Relaxed structures: Pm-3m ScPt(111) on P63/mmc WS2(0001)

4 cells of ScPt(111) on 9 of WS2(0001), with [1-10] along [11-20]; the film is strained by +2.4% and +2.4% in the plane and −1.7% along its normal. The learned potential PET-MAD placed the film on the substrate, for up to three pairs of terminations. DFT then relaxed up to 6 Å on each side of the interface, with the rest of the substrate held and the rest of the film rigid, and the same atoms of each slab alone.

The interface (28 Pt, 72 S, 28 Sc and 36 W atoms), relaxed in r2SCAN+rVV10:
164
Lattice="9.5022 0 0 -4.7511 8.2292 0 0 0 50.4" pbc="T T F"
S 1.585 0.913 7.514
S 4.752 0.913 7.514
S 7.92 0.913 7.514
S 0.001 3.656 7.514
S 3.169 3.656 7.514
S 6.336 3.656 7.514
S -1.583 6.399 7.514
S 1.585 6.399 7.514
S 4.752 6.399 7.514
W -0.001 1.827 9.075
W 3.167 1.827 9.075
W 6.334 1.827 9.075
W -1.584 4.57 9.075
W 1.583 4.57 9.075
W 4.751 4.57 9.075
W -3.168 7.314 9.075
W 0 7.314 9.075
W 3.167 7.314 9.075
S 1.584 0.914 10.638
S 4.751 0.914 10.638
S 7.919 0.914 10.638
S 0 3.657 10.638
S 3.168 3.657 10.638
S 6.335 3.657 10.638
S -1.584 6.4 10.638
S 1.584 6.4 10.638
S 4.751 6.4 10.638
S 0 1.829 13.69
S 3.167 1.829 13.69
S 6.335 1.829 13.69
S -1.584 4.572 13.69
S 1.584 4.572 13.69
S 4.751 4.572 13.69
S -3.167 7.315 13.69
S 0 7.315 13.69
S 3.167 7.315 13.69
W 1.584 0.914 15.252
W 4.751 0.914 15.252
W 7.918 0.914 15.252
W 0 3.657 15.252
W 3.167 3.657 15.252
W 6.335 3.657 15.252
W -1.584 6.401 15.252
W 1.584 6.401 15.252
W 4.751 6.401 15.252
S 0 1.829 16.814
S 3.167 1.829 16.814
S 6.335 1.829 16.814
S -1.584 4.572 16.814
S 1.584 4.572 16.814
S 4.751 4.572 16.814
S -3.167 7.315 16.814
S 0 7.315 16.814
S 3.167 7.315 16.814
S 1.584 0.914 19.9
S 4.751 0.914 19.9
S 7.918 0.914 19.9
S 0 3.657 19.9
S 3.167 3.657 19.9
S 6.335 3.657 19.9
S -1.584 6.401 19.9
S 1.584 6.401 19.9
S 4.751 6.401 19.9
W 0 1.829 21.462
W 3.167 1.829 21.462
W 6.335 1.829 21.462
W -1.584 4.572 21.462
W 1.584 4.572 21.462
W 4.751 4.572 21.462
W -3.167 7.315 21.462
W 0 7.315 21.462
W 3.167 7.315 21.462
S 1.584 0.914 23.024
S 4.751 0.914 23.024
S 7.918 0.914 23.024
S 0 3.657 23.024
S 3.167 3.657 23.024
S 6.335 3.657 23.024
S -1.584 6.401 23.024
S 1.584 6.401 23.024
S 4.751 6.401 23.024
S -0.003 1.836 26.086
S 3.169 1.827 26.068
S 6.338 1.833 26.081
S -1.581 4.575 26.081
S 1.583 4.576 26.088
S 4.756 4.574 26.09
S -3.16 7.322 26.068
S -0.002 7.322 26.069
S 3.168 7.321 26.088
W 1.59 0.916 27.643
W 4.75 0.918 27.642
W 7.917 0.938 27.644
W 3.168 3.63 27.641
W 6.362 3.647 27.643
W -0.016 3.655 27.644
W -1.583 6.409 27.643
W 1.563 6.418 27.643
W 4.78 6.422 27.642
S 3.172 1.823 29.24
S 1.622 4.596 29.223
S 4.727 4.591 29.212
S -3.156 7.323 29.241
S -0.006 7.324 29.244
S 3.17 7.278 29.224
S 0.015 1.825 29.3
S 6.325 1.823 29.291
S -1.579 4.591 29.291
Sc 7.914 0.719 31.191
Sc 0.172 3.771 31.19
Sc 6.159 3.767 31.206
Sc 3.165 0.012 31.337
Pt 3.167 5.501 32.335
Pt 0.868 1.338 32.435
Pt 5.48 1.342 32.433
Pt -1.581 5.57 32.432
Sc 3.175 2.84 33.006
Sc 0.863 6.827 32.995
Sc 5.474 6.821 33.007
Sc -1.566 2.743 33.424
Pt 7.939 0.011 33.966
Pt 0.802 4.106 33.965
Pt 5.576 4.105 33.958
Pt -1.555 8.225 34.057
Sc 3.175 5.496 34.924
Sc 0.861 1.346 35.023
Sc 5.519 1.361 35.024
Sc -1.574 5.534 35.024
Pt 3.159 2.832 35.806
Pt 5.476 6.844 35.806
Pt 0.813 6.862 35.786
Pt -1.594 2.773 36.039
Sc 0.822 4.113 36.816
Sc 5.573 4.113 36.816
Sc -1.553 8.227 36.816
Sc 3.198 8.227 36.816
Pt 0.822 1.37 37.748
Pt 5.573 1.37 37.748
Pt -1.553 5.484 37.748
Pt 3.198 5.484 37.748
Sc -1.557 2.739 38.661
Sc 3.194 2.739 38.661
Sc -3.933 6.854 38.661
Sc 0.819 6.854 38.661
Pt 0.813 4.112 39.669
Pt 5.564 4.112 39.669
Pt -1.562 8.227 39.669
Pt 3.189 8.227 39.669
Sc 0.815 1.367 40.495
Sc 5.566 1.367 40.495
Sc -1.56 5.481 40.495
Sc 3.191 5.481 40.495
Pt -1.562 2.738 41.353
Pt 3.189 2.738 41.353
Pt -3.938 6.852 41.353
Pt 0.814 6.852 41.353
Sc 0.816 4.109 42.484
Sc 5.567 4.109 42.484
Sc -1.56 8.224 42.484
Sc 3.191 8.224 42.484
Pt 0.817 1.367 42.949
Pt 5.568 1.367 42.949
Pt -1.558 5.482 42.949
Pt 3.193 5.482 42.949

The strained slab of Pm-3m ScPt(111) alone (28 Pt and 28 Sc atoms), relaxed in r2SCAN+rVV10:
56
Lattice="9.5022 0 0 -4.7511 8.2292 0 0 0 25.6" pbc="T T F"
Sc 3.129 0.05 7.006
Sc 7.88 0.05 7.006
Sc 0.754 4.164 7.006
Sc 5.505 4.164 7.006
Pt 0.758 1.418 7.903
Pt 5.51 1.418 7.903
Pt -1.617 5.533 7.903
Pt 3.134 5.533 7.903
Sc -1.607 2.785 8.72
Sc 3.144 2.785 8.72
Sc -3.983 6.899 8.72
Sc 0.768 6.899 8.72
Pt 3.16 0.031 9.614
Pt 7.912 0.031 9.614
Pt 0.785 4.146 9.614
Pt 5.536 4.146 9.614
Sc 0.785 1.405 10.593
Sc 5.536 1.405 10.593
Sc -1.591 5.519 10.593
Sc 3.161 5.519 10.593
Pt 3.128 2.797 11.474
Pt 7.879 2.797 11.474
Pt 0.752 6.912 11.474
Pt 5.503 6.912 11.474
Sc 3.181 0.022 12.428
Sc 7.932 0.022 12.428
Sc 0.805 4.137 12.428
Sc 5.556 4.137 12.428
Pt 0.805 1.394 13.36
Pt 5.556 1.394 13.36
Pt -1.57 5.508 13.36
Pt 3.181 5.508 13.36
Sc -1.574 2.763 14.273
Sc 3.177 2.763 14.273
Sc -3.95 6.878 14.273
Sc 0.802 6.878 14.273
Pt 3.172 0.021 15.281
Pt 7.923 0.021 15.281
Pt 0.796 4.136 15.281
Pt 5.548 4.136 15.281
Sc 0.798 1.391 16.107
Sc 5.549 1.391 16.107
Sc -1.577 5.505 16.107
Sc 3.174 5.505 16.107
Pt -1.579 2.762 16.965
Pt 3.172 2.762 16.965
Pt -3.954 6.876 16.965
Pt 0.797 6.876 16.965
Sc 3.174 0.019 18.096
Sc 7.926 0.019 18.096
Sc 0.799 4.133 18.096
Sc 5.55 4.133 18.096
Pt 0.8 1.391 18.562
Pt 5.552 1.391 18.562
Pt -1.575 5.506 18.562
Pt 3.176 5.506 18.562

The interface (28 Pt, 72 S, 28 Sc and 36 W atoms), relaxed in r2SCAN+rVV10:
164
Lattice="9.5022 0 0 -4.7511 8.2292 0 0 0 50.4" pbc="T T F"
S 1.585 0.913 7.439
S 4.752 0.913 7.439
S 7.92 0.913 7.439
S 0.001 3.656 7.439
S 3.169 3.656 7.439
S 6.336 3.656 7.439
S -1.583 6.399 7.439
S 1.585 6.399 7.439
S 4.752 6.399 7.439
W -0.001 1.827 9.001
W 3.167 1.827 9.001
W 6.334 1.827 9.001
W -1.584 4.57 9.001
W 1.583 4.57 9.001
W 4.751 4.57 9.001
W -3.168 7.314 9.001
W 0 7.314 9.001
W 3.167 7.314 9.001
S 1.584 0.914 10.563
S 4.751 0.914 10.563
S 7.919 0.914 10.563
S 0 3.657 10.563
S 3.168 3.657 10.563
S 6.335 3.657 10.563
S -1.584 6.4 10.563
S 1.584 6.4 10.563
S 4.751 6.4 10.563
S 0 1.829 13.616
S 3.167 1.829 13.616
S 6.335 1.829 13.616
S -1.584 4.572 13.616
S 1.584 4.572 13.616
S 4.751 4.572 13.616
S -3.167 7.315 13.616
S 0 7.315 13.616
S 3.167 7.315 13.616
W 1.584 0.914 15.178
W 4.751 0.914 15.178
W 7.918 0.914 15.178
W 0 3.657 15.178
W 3.167 3.657 15.178
W 6.335 3.657 15.178
W -1.584 6.401 15.178
W 1.584 6.401 15.178
W 4.751 6.401 15.178
S 0 1.829 16.739
S 3.167 1.829 16.739
S 6.335 1.829 16.739
S -1.584 4.572 16.739
S 1.584 4.572 16.739
S 4.751 4.572 16.739
S -3.167 7.315 16.739
S 0 7.315 16.739
S 3.167 7.315 16.739
S 1.584 0.914 19.826
S 4.751 0.914 19.826
S 7.918 0.914 19.826
S 0 3.657 19.826
S 3.167 3.657 19.826
S 6.335 3.657 19.826
S -1.584 6.401 19.826
S 1.584 6.401 19.826
S 4.751 6.401 19.826
W 0 1.829 21.387
W 3.167 1.829 21.387
W 6.335 1.829 21.387
W -1.584 4.572 21.387
W 1.584 4.572 21.387
W 4.751 4.572 21.387
W -3.167 7.315 21.387
W 0 7.315 21.387
W 3.167 7.315 21.387
S 1.584 0.914 22.949
S 4.751 0.914 22.949
S 7.918 0.914 22.949
S 0 3.657 22.949
S 3.167 3.657 22.949
S 6.335 3.657 22.949
S -1.584 6.401 22.949
S 1.584 6.401 22.949
S 4.751 6.401 22.949
S -0.026 1.819 26.048
S 3.182 1.819 26.046
S -1.594 4.575 26.036
S 1.577 4.594 26.047
S 4.749 4.576 26.036
S -3.174 7.31 26.035
S 6.33 1.813 26.091
S 0.008 7.323 26.089
S 3.148 7.324 26.091
W 1.578 0.917 27.59
W -0.005 3.658 27.593
W 3.16 3.657 27.592
W 6.328 3.666 27.608
W -1.597 6.398 27.607
W 4.752 6.397 27.608
W 4.737 0.919 27.66
W 7.921 0.92 27.664
W 1.577 6.392 27.661
S 0.029 1.848 29.19
S 3.131 1.846 29.185
S 6.326 1.858 29.235
S 1.578 4.537 29.188
S -1.575 4.562 29.179
S 4.729 4.562 29.179
S -3.173 7.336 29.177
S -0.03 7.302 29.235
S 3.186 7.3 29.236
Pt -0.88 4.109 31.51
Pt 3.946 4.11 31.503
Pt -3.184 8.153 31.512
Pt 1.551 8.189 31.595
Sc 1.522 2.718 31.989
Sc 6.283 2.687 32.045
Sc -0.81 6.844 32.057
Sc 3.895 6.852 32.056
Pt 3.887 1.354 33.092
Pt 8.67 1.362 33.096
Pt 1.54 5.444 33.099
Pt 6.287 5.461 33.157
Sc -0.834 4.087 34.033
Sc 3.898 4.084 34.023
Sc -3.223 8.22 34.033
Sc 1.528 8.21 34.049
Pt 1.515 2.732 34.873
Pt 6.264 2.729 34.882
Pt -0.86 6.849 34.891
Pt 3.877 6.848 34.886
Sc 8.662 1.347 35.805
Sc 3.906 1.351 35.804
Sc 1.537 5.46 35.804
Sc 6.281 5.463 35.817
Pt -0.834 4.085 36.754
Pt 3.918 4.085 36.754
Pt -3.209 8.2 36.754
Pt 1.542 8.2 36.754
Sc 1.542 2.714 37.686
Sc 6.293 2.714 37.686
Sc -0.834 6.828 37.686
Sc 3.917 6.828 37.686
Pt 3.918 1.341 38.639
Pt 8.669 1.341 38.639
Pt 1.543 5.455 38.639
Pt 6.294 5.455 38.639
Sc -0.831 4.085 39.51
Sc 3.92 4.085 39.51
Sc -3.206 8.2 39.51
Sc 1.545 8.2 39.51
Pt 1.545 2.711 40.452
Pt 6.296 2.711 40.452
Pt -0.831 6.825 40.452
Pt 3.92 6.825 40.452
Sc 3.92 1.343 41.394
Sc 8.671 1.343 41.394
Sc 1.545 5.457 41.394
Sc 6.296 5.457 41.394
Pt -0.831 4.081 42.21
Pt 3.92 4.081 42.21
Pt -3.207 8.195 42.21
Pt 1.544 8.195 42.21
Sc 1.542 2.714 43.076
Sc 6.293 2.714 43.076
Sc -0.833 6.829 43.076
Sc 3.918 6.829 43.076

The strained slab of Pm-3m ScPt(111) alone (28 Pt and 28 Sc atoms), relaxed in r2SCAN+rVV10:
56
Lattice="9.5022 0 0 -4.7511 8.2292 0 0 0 25.6" pbc="T T F"
Pt -0.87 4.099 7.064
Pt 3.882 4.099 7.064
Pt -3.245 8.214 7.064
Pt 1.506 8.214 7.064
Sc 1.496 2.733 7.545
Sc 6.247 2.733 7.545
Sc -0.879 6.848 7.545
Sc 3.872 6.848 7.545
Pt 3.873 1.361 8.597
Pt 8.624 1.362 8.597
Pt 1.497 5.476 8.597
Pt 6.249 5.476 8.597
Sc -0.884 4.108 9.508
Sc 3.867 4.108 9.507
Sc -3.26 8.223 9.508
Sc 1.491 8.223 9.508
Pt 1.472 2.747 10.38
Pt 6.223 2.747 10.38
Pt -0.904 6.862 10.38
Pt 3.848 6.862 10.38
Sc 3.871 1.363 11.296
Sc 8.622 1.363 11.296
Sc 1.495 5.478 11.296
Sc 6.246 5.478 11.296
Pt -0.868 4.1 12.242
Pt 3.883 4.1 12.242
Pt -3.244 8.215 12.242
Pt 1.507 8.215 12.242
Sc 1.507 2.729 13.174
Sc 6.258 2.729 13.174
Sc -0.868 6.843 13.174
Sc 3.883 6.843 13.174
Pt 3.884 1.356 14.127
Pt 8.635 1.356 14.127
Pt 1.508 5.47 14.127
Pt 6.259 5.47 14.127
Sc -0.866 4.1 14.998
Sc 3.885 4.1 14.998
Sc -3.241 8.215 14.998
Sc 1.51 8.215 14.998
Pt 1.51 2.726 15.94
Pt 6.261 2.726 15.94
Pt -0.866 6.84 15.94
Pt 3.886 6.84 15.94
Sc 3.885 1.358 16.882
Sc 8.636 1.358 16.882
Sc 1.51 5.472 16.882
Sc 6.261 5.472 16.882
Pt -0.866 4.096 17.698
Pt 3.885 4.096 17.698
Pt -3.242 8.21 17.698
Pt 1.509 8.21 17.698
Sc 1.507 2.729 18.564
Sc 6.258 2.729 18.564
Sc -0.868 6.844 18.564
Sc 3.883 6.844 18.564
